Relaxed point defects in MnGeN2 (Pna21)

Each is one defect in a periodic cell, named by the atoms that it adds and removes. Nearby atoms may have rearranged, and its site needn't be the most stable one. Unless it was free, the lattice is the bulk crystal's, which may come from another functional.

One interstitial Zn atom (Ge16Mn16N32Zn, net moment 2 μB), relaxed in r2SCAN with the lattice free:
65
Lattice="5.5452 -6.6103 5.2944 5.5107 -6.6201 -5.2709 5.5037 6.6049 -5.2584" pbc="T T T"
N 8.872 2.297 -8.384
Mn 10.607 -0.843 -7.882
N 10.788 -3.991 -6.006
N 7.935 0.652 -6.016
N 7.71 -2.392 -5.763
N 10.464 -0.982 -5.777
Mn 8.672 2.472 -5.286
Ge 5.93 4.153 -5.257
Mn 11.506 -5.803 -5.228
Mn 8.861 -4.075 -5.202
Ge 5.917 -2.482 -5.212
Ge 11.471 -2.453 -5.225
Ge 8.675 -0.859 -5.245
Mn 5.995 0.826 -5.22
Mn 14.091 -4.048 -5.149
Zn 6.553 -5.693 -4.936
N 11.453 -2.618 -3.359
N 8.632 -0.718 -3.386
N 5.898 4.015 -3.387
N 14.151 -7.383 -3.321
N 8.706 -7.316 -3.34
N 5.908 -2.645 -3.345
N 8.816 2.343 -3.212
N 11.66 -5.67 -3.132
N 8.94 -4.278 -3.108
N 6.11 0.953 -3.12
N 3.392 2.341 -3.131
N 6.228 -5.663 -2.984
Mn 10.636 -0.821 -2.674
Mn 13.352 -9.17 -2.556
Mn 7.879 -9.1 -2.61
Mn 10.676 -7.491 -2.573
Ge 13.437 -5.829 -2.58
Ge 5.161 -4.163 -2.584
Ge 10.726 -4.14 -2.576
Mn 7.885 -2.508 -2.596
Mn 5.149 -0.85 -2.572
Ge 7.904 0.816 -2.627
Ge 5.173 2.488 -2.6
Ge 8.023 -5.793 -2.503
N 10.511 -10.447 -0.727
N 8.052 -5.911 -0.659
N 5.158 -4.049 -0.718
N 10.788 -4.013 -0.713
N 2.69 0.729 -0.732
N 7.99 0.656 -0.721
Mn 10.15 0.879 -0.74
N 10.343 -1.114 -0.607
N 7.737 -8.881 -0.512
N 10.548 -7.557 -0.462
N 7.69 -2.438 -0.494
N 2.217 -2.284 -0.522
N 5.039 -1.015 -0.472
Mn 6.034 -5.821 -0.007
Ge 8.77 -7.437 0.09
Mn 8.822 -4.134 0.078
Ge 5.927 -2.563 0.069
Ge 8.616 -0.957 0.099
Ge 3.272 -0.848 0.059
N 5.887 -2.683 1.928
N 8.737 -7.333 1.955
N 6.242 -5.679 2.059
Ge 5.111 -4.227 2.649
Mn 7.917 -9.106 2.687
Ge 7.988 -5.796 2.693
